Relaxed surfaces of Sc6SiS4 (Cmcm)

Miller indices refer to the conventional cell with roughly a = 3.7 Å, b = 12.1 Å, c = 18.4 Å. A slab's termination, or an adsorbate's site, needn't be the most stable one. Unless it was free, the lattice is the bulk crystal's, which may come from another functional.

A (130) slab with N added as an adsorbate (1 N, 24 S, 36 Sc and 6 Si atoms), relaxed in RPBE with the first 40 atoms held:
67
Lattice="8.2855 0 0 0 18.5516 0 0 0 23.2276" pbc="T T F"
Si 4.611 13.914 6.303
Sc 7.273 13.914 6.597
S 8.1 11.559 6.754
S 8.1 16.269 6.754
Sc 2.335 12.383 6.95
Sc 2.335 15.444 6.95
S 3.143 10.01 7.256
Sc 5.561 11.03 7.306
Sc 5.561 16.798 7.306
S 3.143 17.817 7.256
S 6.401 0.75 7.673
S 6.401 8.525 7.673
Sc 0.647 9.361 7.797
Sc 0.647 18.466 7.797
S 1.447 2.37 8.1
S 1.447 6.906 8.1
Sc 3.958 1.574 8.226
Sc 3.958 7.701 8.226
Sc 7.232 2.976 8.61
Sc 7.232 6.3 8.61
Si 4.992 4.638 8.705
Sc 2.238 4.638 8.888
Sc 4.857 13.914 9.04
Si 2.128 13.914 9.189
Sc 8.088 12.353 9.489
Sc 8.088 15.475 9.489
S 5.588 11.59 9.719
S 5.588 16.238 9.719
Sc 3.037 11.023 9.892
Sc 3.037 16.804 9.892
S 0.64 10.003 10.184
S 0.64 17.825 10.184
Sc 6.408 0 10.364
Sc 6.408 9.276 10.364
S 3.89 0.727 10.544
S 3.89 8.549 10.544
Sc 1.493 1.747 10.835
Sc 1.493 7.528 10.835
S 7.228 2.314 11.008
S 7.228 6.962 11.008
Sc 4.74 3.09 11.275
Sc 4.702 6.189 11.29
Si 2.354 4.642 11.568
Sc 2.315 13.91 11.836
Sc 7.92 4.651 11.867
Si 7.845 13.884 12.032
Sc 5.569 12.269 12.104
Sc 5.601 15.553 12.109
Sc 0.528 10.913 12.482
Sc 0.594 16.943 12.494
S 3.068 11.63 12.623
S 3.111 16.173 12.621
Sc 3.951 0.065 12.925
Sc 3.846 9.164 12.934
S 6.37 10.057 13.067
S 6.446 17.759 13.06
S 1.44 0.676 13.439
Sc 7.296 1.7 13.439
Sc 7.182 7.544 13.405
S 1.341 8.563 13.467
Sc 2.384 2.968 13.737
Sc 1.806 6.087 13.833
S 4.817 2.305 13.991
N 7.854 5.659 14.004
S 4.621 6.929 13.994
Sc 5.836 4.7 14.136
Si 0.097 4.018 14.62

A (130) slab with N added as an adsorbate (1 N, 24 S, 36 Sc and 6 Si atoms), relaxed in RPBE with the first 40 atoms held:
67
Lattice="8.2855 0 0 0 18.5516 0 0 0 23.2276" pbc="T T F"
Si 4.611 13.914 6.303
Sc 7.273 13.914 6.597
S 8.1 11.559 6.754
S 8.1 16.269 6.754
Sc 2.335 12.383 6.95
Sc 2.335 15.444 6.95
S 3.143 10.01 7.256
Sc 5.561 11.03 7.306
Sc 5.561 16.798 7.306
S 3.143 17.817 7.256
S 6.401 0.75 7.673
S 6.401 8.525 7.673
Sc 0.647 9.361 7.797
Sc 0.647 18.466 7.797
S 1.447 2.37 8.1
S 1.447 6.906 8.1
Sc 3.958 1.574 8.226
Sc 3.958 7.701 8.226
Sc 7.232 2.976 8.61
Sc 7.232 6.3 8.61
Si 4.992 4.638 8.705
Sc 2.238 4.638 8.888
Sc 4.857 13.914 9.04
Si 2.128 13.914 9.189
Sc 8.088 12.353 9.489
Sc 8.088 15.475 9.489
S 5.588 11.59 9.719
S 5.588 16.238 9.719
Sc 3.037 11.023 9.892
Sc 3.037 16.804 9.892
S 0.64 10.003 10.184
S 0.64 17.825 10.184
Sc 6.408 0 10.364
Sc 6.408 9.276 10.364
S 3.89 0.727 10.544
S 3.89 8.549 10.544
Sc 1.493 1.747 10.835
Sc 1.493 7.528 10.835
S 7.228 2.314 11.008
S 7.228 6.962 11.008
Sc 4.733 3.057 11.187
Sc 4.733 6.219 11.187
Si 2.457 4.637 11.585
Sc 8.03 4.638 11.635
Sc 2.288 13.913 11.825
Si 7.825 13.914 12.029
Sc 5.595 12.254 12.111
Sc 5.594 15.573 12.111
Sc 0.571 10.872 12.494
Sc 0.571 16.954 12.493
S 3.078 11.673 12.621
S 3.078 16.154 12.621
Sc 3.862 0.014 12.891
Sc 3.863 9.261 12.891
S 6.422 10.018 13.035
S 6.422 17.809 13.035
Sc 7.293 1.869 13.449
Sc 7.293 7.407 13.449
S 1.382 0.735 13.473
S 1.382 8.541 13.473
S 4.759 2.185 13.831
S 4.759 7.09 13.831
Sc 2.251 3.154 14.012
Sc 2.251 6.121 14.011
Sc 5.089 4.638 14.344
Si 7.931 4.64 14.322
N 3.164 4.638 14.952

A (130) slab (24 S, 36 Sc and 6 Si atoms), relaxed in RPBE with the first 40 atoms held:
66
Lattice="8.2855 0 0 0 18.5516 0 0 0 23.2276" pbc="T T F"
Si 4.611 13.914 6.303
Sc 7.273 13.914 6.597
S 8.1 11.559 6.754
S 8.1 16.269 6.754
Sc 2.335 12.383 6.95
Sc 2.335 15.444 6.95
S 3.143 10.01 7.256
Sc 5.561 11.03 7.306
Sc 5.561 16.798 7.306
S 3.143 17.817 7.256
S 6.401 0.75 7.673
S 6.401 8.525 7.673
Sc 0.647 9.361 7.797
Sc 0.647 18.466 7.797
S 1.447 2.37 8.1
S 1.447 6.906 8.1
Sc 3.958 1.574 8.226
Sc 3.958 7.701 8.226
Sc 7.232 2.976 8.61
Sc 7.232 6.3 8.61
Si 4.992 4.638 8.705
Sc 2.238 4.638 8.888
Sc 4.857 13.914 9.04
Si 2.128 13.914 9.189
Sc 8.088 12.353 9.489
Sc 8.088 15.475 9.489
S 5.588 11.59 9.719
S 5.588 16.238 9.719
Sc 3.037 11.023 9.892
Sc 3.037 16.804 9.892
S 0.64 10.003 10.184
S 0.64 17.825 10.184
Sc 6.408 0 10.364
Sc 6.408 9.276 10.364
S 3.89 0.727 10.544
S 3.89 8.549 10.544
Sc 1.493 1.747 10.835
Sc 1.493 7.528 10.835
S 7.228 2.314 11.008
S 7.228 6.962 11.008
Sc 4.729 3.077 11.239
Sc 4.73 6.199 11.241
Si 2.403 4.639 11.539
Sc 7.96 4.638 11.69
Sc 2.299 13.912 11.838
Si 7.828 13.914 12.023
Sc 5.586 12.251 12.118
Sc 5.587 15.575 12.118
Sc 0.573 10.852 12.502
Sc 0.573 16.972 12.501
S 3.085 11.645 12.627
S 3.085 16.179 12.626
Sc 3.884 0.083 12.93
Sc 3.883 9.19 12.931
S 6.415 10.028 13.057
S 6.416 17.799 13.056
Sc 7.255 1.747 13.421
Sc 7.253 7.528 13.421
S 1.388 0.73 13.472
S 1.386 8.542 13.471
Sc 2.198 3.105 13.777
Sc 2.197 6.168 13.778
S 4.717 2.281 13.974
S 4.716 6.992 13.976
Sc 5.548 4.637 14.122
Si 8.21 4.635 14.428

A (130) slab with H added as an adsorbate (1 H, 24 S, 36 Sc and 6 Si atoms), relaxed in RPBE with the first 40 atoms held:
67
Lattice="8.2855 0 0 0 18.5516 0 0 0 23.2276" pbc="T T F"
Si 4.611 13.914 6.303
Sc 7.273 13.914 6.597
S 8.1 11.559 6.754
S 8.1 16.269 6.754
Sc 2.335 12.383 6.95
Sc 2.335 15.444 6.95
S 3.143 10.01 7.256
Sc 5.561 11.03 7.306
Sc 5.561 16.798 7.306
S 3.143 17.817 7.256
S 6.401 0.75 7.673
S 6.401 8.525 7.673
Sc 0.647 9.361 7.797
Sc 0.647 18.466 7.797
S 1.447 2.37 8.1
S 1.447 6.906 8.1
Sc 3.958 1.574 8.226
Sc 3.958 7.701 8.226
Sc 7.232 2.976 8.61
Sc 7.232 6.3 8.61
Si 4.992 4.638 8.705
Sc 2.238 4.638 8.888
Sc 4.857 13.914 9.04
Si 2.128 13.914 9.189
Sc 8.088 12.353 9.489
Sc 8.088 15.475 9.489
S 5.588 11.59 9.719
S 5.588 16.238 9.719
Sc 3.037 11.023 9.892
Sc 3.037 16.804 9.892
S 0.64 10.003 10.184
S 0.64 17.825 10.184
Sc 6.408 0 10.364
Sc 6.408 9.276 10.364
S 3.89 0.727 10.544
S 3.89 8.549 10.544
Sc 1.493 1.747 10.835
Sc 1.493 7.528 10.835
S 7.228 2.314 11.008
S 7.228 6.962 11.008
Sc 4.728 3.075 11.23
Sc 4.728 6.201 11.23
Si 2.406 4.638 11.55
Sc 7.95 4.638 11.683
Sc 2.292 13.914 11.835
Si 7.823 13.914 12.022
Sc 5.591 12.249 12.118
Sc 5.591 15.579 12.118
Sc 0.575 10.835 12.507
Sc 0.575 16.992 12.507
S 3.08 11.655 12.625
S 3.08 16.172 12.625
Sc 3.874 0.059 12.914
Sc 3.874 9.216 12.914
S 6.417 10.02 13.054
S 6.417 17.807 13.054
Sc 7.283 1.797 13.434
Sc 7.283 7.479 13.434
S 1.389 0.747 13.478
S 1.389 8.529 13.478
Sc 2.226 3.136 13.823
Sc 2.226 6.14 13.823
S 4.736 2.235 13.936
S 4.736 7.041 13.936
Sc 5.412 4.638 14.125
Si 8.118 4.638 14.39
H 3.255 4.638 14.773

A (130) slab with H added as an adsorbate (1 H, 24 S, 36 Sc and 6 Si atoms), relaxed in RPBE with the first 40 atoms held:
67
Lattice="8.2855 0 0 0 18.5516 0 0 0 23.2276" pbc="T T F"
Si 4.611 13.914 6.303
Sc 7.273 13.914 6.597
S 8.1 11.559 6.754
S 8.1 16.269 6.754
Sc 2.335 12.383 6.95
Sc 2.335 15.444 6.95
S 3.143 10.01 7.256
Sc 5.561 11.03 7.306
Sc 5.561 16.798 7.306
S 3.143 17.817 7.256
S 6.401 0.75 7.673
S 6.401 8.525 7.673
Sc 0.647 9.361 7.797
Sc 0.647 18.466 7.797
S 1.447 2.37 8.1
S 1.447 6.906 8.1
Sc 3.958 1.574 8.226
Sc 3.958 7.701 8.226
Sc 7.232 2.976 8.61
Sc 7.232 6.3 8.61
Si 4.992 4.638 8.705
Sc 2.238 4.638 8.888
Sc 4.857 13.914 9.04
Si 2.128 13.914 9.189
Sc 8.088 12.353 9.489
Sc 8.088 15.475 9.489
S 5.588 11.59 9.719
S 5.588 16.238 9.719
Sc 3.037 11.023 9.892
Sc 3.037 16.804 9.892
S 0.64 10.003 10.184
S 0.64 17.825 10.184
Sc 6.408 0 10.364
Sc 6.408 9.276 10.364
S 3.89 0.727 10.544
S 3.89 8.549 10.544
Sc 1.493 1.747 10.835
Sc 1.493 7.528 10.835
S 7.228 2.314 11.008
S 7.228 6.962 11.008
Sc 4.729 3.08 11.24
Sc 4.728 6.196 11.24
Si 2.4 4.638 11.536
H 4.57 13.914 11.53
Sc 7.959 4.638 11.692
Sc 2.381 13.914 11.814
Sc 5.612 12.255 12.101
Si 7.876 13.915 12.051
Sc 5.611 15.573 12.101
Sc 0.565 10.895 12.495
Sc 0.565 16.931 12.495
S 3.095 11.632 12.637
S 3.095 16.196 12.637
Sc 3.892 0.096 12.931
Sc 3.892 9.179 12.931
S 6.427 10.017 13.067
S 6.427 17.811 13.067
Sc 7.265 1.749 13.423
Sc 7.263 7.529 13.422
S 1.392 0.722 13.468
S 1.391 8.553 13.468
Sc 2.197 3.103 13.771
Sc 2.194 6.171 13.772
S 4.721 2.287 13.975
S 4.72 6.988 13.975
Sc 5.556 4.638 14.129
Si 8.215 4.633 14.429

A (130) slab with OH added as an adsorbate (1 H, 1 O, 24 S, 36 Sc and 6 Si atoms), relaxed in RPBE with the first 40 atoms held:
68
Lattice="8.2855 0 0 0 18.5516 0 0 0 23.2276" pbc="T T F"
Si 4.611 13.914 6.303
Sc 7.273 13.914 6.597
S 8.1 11.559 6.754
S 8.1 16.269 6.754
Sc 2.335 12.383 6.95
Sc 2.335 15.444 6.95
S 3.143 10.01 7.256
Sc 5.561 11.03 7.306
Sc 5.561 16.798 7.306
S 3.143 17.817 7.256
S 6.401 0.75 7.673
S 6.401 8.525 7.673
Sc 0.647 9.361 7.797
Sc 0.647 18.466 7.797
S 1.447 2.37 8.1
S 1.447 6.906 8.1
Sc 3.958 1.574 8.226
Sc 3.958 7.701 8.226
Sc 7.232 2.976 8.61
Sc 7.232 6.3 8.61
Si 4.992 4.638 8.705
Sc 2.238 4.638 8.888
Sc 4.857 13.914 9.04
Si 2.128 13.914 9.189
Sc 8.088 12.353 9.489
Sc 8.088 15.475 9.489
S 5.588 11.59 9.719
S 5.588 16.238 9.719
Sc 3.037 11.023 9.892
Sc 3.037 16.804 9.892
S 0.64 10.003 10.184
S 0.64 17.825 10.184
Sc 6.408 0 10.364
Sc 6.408 9.276 10.364
S 3.89 0.727 10.544
S 3.89 8.549 10.544
Sc 1.493 1.747 10.835
Sc 1.493 7.528 10.835
S 7.228 2.314 11.008
S 7.228 6.962 11.008
Sc 4.727 3.074 11.234
Sc 4.727 6.202 11.235
Si 2.407 4.638 11.569
Sc 7.949 4.638 11.682
Sc 2.293 13.914 11.833
Si 7.828 13.913 12.023
Sc 5.597 12.252 12.115
Sc 5.597 15.575 12.115
Sc 0.58 10.844 12.504
Sc 0.581 16.983 12.505
S 3.084 11.663 12.628
S 3.085 16.164 12.627
Sc 3.882 0.041 12.904
Sc 3.882 9.235 12.904
S 6.426 10.026 13.051
S 6.426 17.801 13.05
Sc 7.293 1.791 13.43
Sc 7.293 7.484 13.429
S 1.402 0.742 13.481
S 1.402 8.534 13.481
Sc 2.203 3.135 13.838
Sc 2.204 6.142 13.839
S 4.756 2.214 13.894
S 4.756 7.062 13.895
Sc 5.382 4.638 14.158
Si 8.081 4.64 14.39
O 3.246 4.637 15.107
H 3 4.638 16.046

A (130) slab (32 S, 48 Sc and 8 Si atoms), relaxed in r2SCAN:
88
Lattice="8.1939 0 0 0 18.3919 0 0 0 25.8268" pbc="T T F"
Si 4.588 13.794 7.505
Sc 7.225 13.794 7.753
S 8.016 11.444 7.96
S 8.016 16.143 7.96
Sc 2.322 12.281 8.134
Sc 2.322 15.306 8.134
S 3.125 9.892 8.461
Sc 5.509 10.956 8.516
Sc 5.509 16.632 8.516
S 3.125 17.696 8.461
S 6.333 0.747 8.942
S 6.333 8.449 8.942
Sc 0.645 9.284 9.003
Sc 0.645 18.304 9.003
S 1.418 2.342 9.39
S 1.418 6.854 9.39
Sc 3.912 1.608 9.457
Sc 3.912 7.588 9.457
Sc 7.141 2.974 9.89
Si 4.888 4.598 9.922
Sc 7.141 6.222 9.89
Sc 2.151 4.598 10.243
Sc 4.863 13.794 10.216
Si 2.155 13.794 10.351
Sc 8.018 12.239 10.589
Sc 8.018 15.349 10.589
S 5.554 11.505 10.948
S 5.554 16.083 10.948
Sc 3.037 10.907 10.999
Sc 3.037 16.681 10.999
S 0.629 9.948 11.393
S 0.629 17.64 11.393
Sc 6.336 0.002 11.545
Sc 6.336 9.194 11.545
S 3.844 0.699 11.778
S 3.844 8.497 11.778
Sc 1.462 1.7 12.033
Sc 1.462 7.496 12.033
S 7.142 2.282 12.296
S 7.142 6.914 12.296
Sc 4.671 3.045 12.41
Sc 4.671 6.15 12.41
Sc 7.898 4.598 12.823
Si 2.403 4.598 12.896
Si 7.777 13.794 12.931
Sc 2.282 13.794 13.004
Sc 5.509 12.241 13.417
Sc 5.509 15.346 13.417
S 3.038 11.478 13.531
S 3.038 16.11 13.531
Sc 0.524 10.895 13.794
Sc 0.524 16.692 13.794
S 6.336 9.895 14.049
S 6.336 17.693 14.049
Sc 3.845 -0.002 14.282
Sc 3.845 9.197 14.282
S 1.357 0.752 14.433
S 1.357 8.444 14.433
Sc 7.143 1.711 14.828
Sc 7.143 7.485 14.828
S 4.626 2.309 14.879
S 4.626 6.887 14.879
Sc 2.162 3.043 15.238
Sc 2.162 6.153 15.238
Si 8.025 4.598 15.476
Sc 5.318 4.598 15.611
Sc 8.029 13.794 15.584
Sc 3.039 12.17 15.937
Si 5.292 13.794 15.905
Sc 3.039 15.418 15.937
Sc 6.268 10.804 16.369
S 0.569 11.538 16.437
S 0.569 16.05 16.437
Sc 6.268 16.784 16.369
Sc 1.341 0.088 16.824
Sc 1.341 9.108 16.824
S 3.847 9.943 16.885
S 3.847 17.644 16.885
Sc 4.671 1.76 17.311
Sc 4.671 7.436 17.311
S 7.055 0.696 17.366
S 7.055 8.5 17.366
Sc 7.858 3.085 17.693
Sc 7.858 6.11 17.693
S 2.164 2.249 17.867
S 2.164 6.947 17.867
Sc 2.956 4.598 18.074
Si 5.592 4.598 18.321

A (012) slab (24 S, 36 Sc and 6 Si atoms), relaxed in r2SCAN:
66
Lattice="3.7033 0 0 0 30.3114 0 0 0 27.0494" pbc="T T F"
S 0 20.827 7.718
Sc 0 29.418 7.734
Sc 0 2.578 8.478
S 1.852 4.354 8.549
S 0 27.09 8.508
Si 1.852 0.497 8.904
Sc 0 18.779 8.966
Sc 1.852 21.302 9.419
S 1.852 7.746 9.493
Sc 0 5.869 9.67
Sc 0 24.963 9.877
Sc 1.852 28.098 10.098
Sc 0 9.403 10.183
S 1.852 11.262 10.267
S 1.852 14.8 10.846
S 0 22.576 10.792
Sc 0 0.639 10.874
Sc 0 12.987 10.902
Si 1.852 18.729 10.909
Sc 1.852 3.624 11.105
Sc 0 16.598 11.316
S 1.852 25.695 11.361
S 0 28.65 11.9
Sc 1.852 7.179 12.058
Sc 0 20.36 12.072
Sc 1.852 23.38 12.437
S 1.852 1.502 12.454
Si 0 5.12 12.459
S 0 8.952 12.579
Sc 1.852 10.712 12.961
Sc 0 26.294 13.069
S 0 12.527 13.306
Sc 1.852 14.364 13.525
Sc 1.852 29.52 13.525
S 0 16.201 13.744
Sc 0 2.434 13.981
Sc 1.852 18.016 14.089
S 0 19.775 14.471
Sc 1.852 5.348 14.613
Si 0 23.608 14.59
S 1.852 27.225 14.596
Sc 0 8.368 14.978
Sc 1.852 21.549 14.992
S 0 0.078 15.15
S 1.852 3.033 15.688
Sc 0 12.129 15.734
Sc 1.852 25.104 15.944
Si 1.852 9.998 16.14
Sc 0 15.74 16.148
S 1.852 13.928 16.203
Sc 0 28.089 16.176
S 0 6.152 16.258
S 1.852 17.466 16.782
Sc 0 19.325 16.867
Sc 1.852 0.629 16.952
Sc 0 3.764 17.173
Sc 0 22.859 17.379
Sc 1.852 7.426 17.631
S 1.852 20.982 17.556
Sc 0 9.948 18.084
Si 1.852 28.231 18.145
S 0 1.638 18.542
S 1.852 24.374 18.5
Sc 0 26.15 18.571
S 0 7.901 19.331
Sc 0 29.621 19.315

A (131) slab (32 S, 48 Sc and 8 Si atoms), relaxed in r2SCAN with the first 32 atoms held:
88
Lattice="8.1939 0 0 2.5106 18.5922 0 0 0 26.4075" pbc="T T F"
S 3.148 16.281 11.198
Sc 8.856 16.998 11.533
S 6.37 17.714 11.868
Si 2.157 12.248 12.223
Sc 4.849 12.253 12.188
Sc 3.926 18.525 12.256
Sc 8.043 10.661 12.383
S 5.563 9.887 12.503
S 7.128 0.579 12.585
Sc 3.082 9.174 12.631
S 8.831 8.285 12.766
Sc 8.043 13.719 12.836
Sc 4.648 1.285 12.923
Sc 6.345 7.502 12.88
S 3.86 6.72 12.993
Sc 1.415 5.831 13.129
S 5.563 14.426 13.175
S 7.128 5.118 13.256
Sc 4.648 4.343 13.376
Si 2.34 2.757 13.536
Sc 3.082 15.072 13.504
Sc 7.842 2.752 13.571
S 8.831 15.883 13.891
Sc 6.345 16.599 14.226
S 3.86 17.316 14.561
Si 7.84 11.849 14.916
Sc 2.339 11.854 14.881
Sc 9.609 18.127 14.949
Sc 5.532 10.263 15.076
S 3.052 9.488 15.196
S 4.617 0.18 15.278
Sc 8.765 8.775 15.324
S 2.327 15.239 7.695
Sc 4.756 14.45 7.916
Sc 8.089 15.857 8.336
S 5.656 16.794 8.323
Sc 3.198 17.296 8.958
S 8.867 18.16 9.084
Si 4.587 12.264 9.42
S 7.986 10.23 9.628
Sc 7.217 12.633 9.639
Sc 3.912 0.311 9.679
S 1.418 1.048 9.746
S 3.093 8.587 9.936
Sc 2.263 10.953 9.85
Sc 5.489 9.62 10.036
Sc 2.384 14.115 10.111
S 6.311 7.096 10.166
Sc 7.148 1.625 10.339
Sc 8.802 7.917 10.329
S 1.403 5.477 10.415
S 8.087 14.797 10.546
Si 4.866 3.177 10.623
Sc 3.899 6.2 10.563
Sc 7.13 4.777 10.794
Sc 5.602 15.554 10.772
Sc 2.143 3.136 10.922
S 6.337 7.821 15.43
Sc 2.16 0.88 15.629
S 1.355 6.309 15.637
Sc 3.843 7.099 15.558
Sc 5.545 13.291 15.684
S 4.62 4.726 15.881
Sc 7.141 5.305 15.878
S 3.074 14.018 15.94
Sc 2.16 3.936 16.105
Sc 8.785 14.681 16.116
Si 8.034 2.405 16.166
Sc 5.329 2.354 16.269
S 6.355 15.476 16.708
Sc 3.852 16.279 16.799
S 9.568 16.833 17.388
Sc 7.828 11.373 17.462
Sc 3.038 9.695 17.649
Sc 7.17 17.843 17.558
Si 5.284 11.045 17.682
Sc 6.24 8.395 17.851
Sc 7.846 0.547 18.094
Sc 1.311 6.624 18.095
S 8.743 9.109 18.074
S 4.654 18.285 18.137
S 3.826 7.407 18.259
Sc 4.662 4.886 18.357
Sc 7.838 3.542 18.571
S 7.037 5.948 18.55
Sc 2.932 1.983 18.686
S 2.146 4.342 18.826
Si 5.574 1.932 18.945

A (001) slab (16 S, 24 Sc and 4 Si atoms), relaxed in r2SCAN:
44
Lattice="6.3017 0 0 -2.1763 7.0796 0 0 0 33.2919" pbc="T T F"
Sc 3.652 6.958 7.788
S 3.897 1.214 8.175
S 2.883 4.742 8.185
Sc 2.142 2.639 9.472
Sc 1.08 6.106 9.514
S -0.124 3.832 9.625
S 0.993 0.311 9.686
Sc 5.152 1.592 10.448
Sc 4.08 5.128 10.46
Sc 1.914 0.604 12.036
Sc 0.817 4.112 12.026
Si 3.283 2.953 12.063
Si 2.166 6.474 12.089
Sc 5.183 1.586 13.615
Sc 4.094 5.142 13.623
S 1.016 0.313 14.347
S -0.08 3.849 14.341
Sc 2.091 2.582 14.936
Sc 1.008 6.12 14.918
S 4.142 1.274 15.914
S 3.053 4.812 15.919
Sc -1.086 3.541 16.646
Sc 4.123 7.079 16.646
S 1.072 2.265 17.378
S -0.016 5.808 17.373
Sc 3.123 0.958 18.355
Sc 2.029 4.499 18.373
S 4.197 3.226 18.944
S 3.117 6.77 18.951
Sc 0.031 1.953 19.677
Sc -1.057 5.478 19.669
Si 1.931 0.586 21.229
Si 0.871 4.146 21.203
Sc 3.299 2.936 21.256
Sc 2.22 6.508 21.266
Sc 0.061 1.948 22.844
Sc -1.043 5.492 22.832
S 4.221 3.229 23.606
S 3.161 6.787 23.667
Sc 3.071 0.901 23.82
Sc 1.958 4.513 23.777
S 1.317 2.326 25.117
S 0.155 5.877 25.106
Sc -0.614 3.661 25.504

A (012) slab (24 S, 36 Sc and 6 Si atoms), relaxed in r2SCAN:
66
Lattice="3.7033 0 0 0 30.3114 0 0 0 27.7918" pbc="T T F"
Sc 0 0.601 7.677
Sc 1.852 3.621 7.907
Sc 1.852 7.223 8.706
S 0 9.027 8.73
S 0 28.535 8.675
S 1.852 1.426 9.1
Si 0 5.125 9.141
S 0 12.543 9.59
Sc 1.852 10.615 9.773
Sc 0 26.432 10.235
Sc 1.852 29.48 10.247
Sc 1.852 14.234 10.294
Sc 0 2.432 10.543
S 0 16.111 10.497
Sc 1.852 5.348 11.151
Sc 1.852 17.832 11.216
S 0 19.666 11.224
Sc 0 8.352 11.294
S 1.852 27.343 11.584
Sc 1.852 21.543 11.727
Si 0 23.526 11.695
S 0 0.103 11.882
Sc 0 11.965 12.141
S 1.852 3.089 12.312
Si 1.852 9.914 12.531
S 0 6.252 12.704
S 1.852 13.76 12.674
Sc 1.852 25.096 12.719
Sc 0 28.19 13.136
Sc 0 15.51 13.209
Sc 1.852 0.795 13.6
S 1.852 17.322 13.622
Sc 0 3.996 13.896
Sc 0 19.152 13.896
Sc 1.852 7.198 14.191
S 1.852 20.982 14.17
Sc 0 22.793 14.583
Sc 0 10.114 14.656
S 0 1.74 15.087
Sc 1.852 13.208 15.073
S 1.852 24.544 15.118
Si 1.852 28.39 15.261
S 1.852 4.904 15.48
Sc 0 26.338 15.651
S 0 7.889 15.91
Si 0 14.778 16.097
Sc 1.852 16.76 16.064
S 1.852 10.961 16.208
Sc 0 29.952 16.497
Sc 1.852 2.645 16.64
S 0 18.638 16.568
Sc 1.852 20.472 16.576
Sc 0 5.561 17.248
S 0 22.193 17.295
Sc 1.852 8.824 17.545
Sc 1.852 24.07 17.498
Sc 0 11.872 17.556
Sc 1.852 27.688 18.018
S 0 25.761 18.202
Si 0 2.867 18.651
S 1.852 6.567 18.692
Sc 1.852 0.769 19.085
S 0 9.768 19.117
S 0 29.276 19.062
Sc 1.852 4.371 19.884
Sc 0 7.391 20.115

A (012) slab (40 S, 60 Sc and 10 Si atoms), relaxed in r2SCAN:
110
Lattice="3.7033 0 0 0 30.3114 0 0 0 35.1014" pbc="T T F"
Sc 0 0.649 7.733
Sc 1.852 3.64 7.971
S 0 28.582 8.708
Sc 1.852 7.192 8.785
S 0 8.986 8.797
S 1.852 1.456 9.171
Si 0 5.11 9.241
S 0 12.48 9.612
Sc 1.852 10.569 9.827
Sc 0 26.464 10.229
Sc 1.852 14.182 10.268
S 0 16.075 10.346
Sc 1.852 29.51 10.299
Sc 0 2.44 10.624
Sc 1.852 17.815 11.018
S 0 19.681 11.066
Sc 1.852 5.329 11.24
Sc 0 8.321 11.368
S 1.852 27.354 11.59
Sc 1.852 21.553 11.664
Si 0 23.531 11.672
S 0 0.115 11.949
Sc 0 11.953 12.187
S 1.852 3.073 12.416
Si 1.852 9.901 12.6
S 1.852 13.743 12.662
Sc 1.852 25.106 12.702
S 0 6.229 12.795
Sc 0 15.518 13.017
Sc 0 28.186 13.163
S 1.852 17.303 13.408
Sc 1.852 0.748 13.705
Sc 0 19.113 13.692
Sc 0 3.989 14.021
S 1.852 20.93 14.138
Sc 1.852 7.15 14.3
Sc 0 22.776 14.467
Sc 0 10.125 14.722
Sc 1.852 13.193 15.068
S 1.852 24.503 15.101
S 0 1.737 15.193
Si 1.852 28.355 15.257
S 1.852 4.871 15.601
Sc 0 26.283 15.602
Sc 1.852 16.809 15.846
S 0 7.894 15.966
Si 0 14.732 16.249
S 0 18.606 16.209
S 1.852 11.008 16.303
Sc 0 29.888 16.465
Sc 1.852 20.334 16.72
Sc 1.852 2.616 16.776
S 0 22.153 17.039
Sc 0 5.597 17.281
Sc 1.852 8.784 17.551
Sc 1.852 23.94 17.551
Sc 0 11.972 17.821
S 0 25.726 18.062
Sc 1.852 14.953 18.326
Sc 1.852 27.546 18.381
Sc 0 17.992 18.636
S 1.852 6.561 18.798
Si 0 2.836 18.853
S 0 29.273 18.893
S 0 9.675 19.135
Sc 1.852 0.759 19.255
S 1.852 12.697 19.501
Sc 0 21.597 19.5
Si 1.852 19.525 19.844
S 0 15.831 19.908
Sc 1.852 4.376 20.033
S 1.852 23.376 20
Sc 0 7.443 20.38
Sc 0 25.103 20.635
Sc 1.852 10.418 20.801
S 1.852 26.95 20.963
Sc 0 13.579 21.08
Sc 1.852 16.82 21.397
Sc 0 28.767 21.41
S 1.852 0.265 21.693
Sc 0 19.694 21.938
Sc 0 2.05 22.084
S 0 11.339 22.307
S 1.852 3.826 22.44
Sc 1.852 22.774 22.399
Si 1.852 7.667 22.502
S 1.852 14.495 22.686
Sc 0 5.615 22.915
S 0 17.454 23.152
Si 0 24.349 23.429
Sc 1.852 26.326 23.437
S 1.852 20.526 23.511
Sc 0 9.247 23.733
Sc 1.852 12.239 23.861
S 0 28.199 24.035
Sc 1.852 30.065 24.083
Sc 0 15.128 24.478
S 0 1.494 24.755
Sc 1.852 3.386 24.833
Sc 1.852 18.369 24.803
Sc 0 21.416 24.873
Sc 1.852 6.999 25.274
S 0 5.088 25.489
Si 0 12.458 25.861
S 1.852 16.112 25.93
S 0 8.582 26.305
Sc 1.852 10.377 26.316
S 0 19.298 26.394
Sc 1.852 13.929 27.13
Sc 0 16.919 27.369
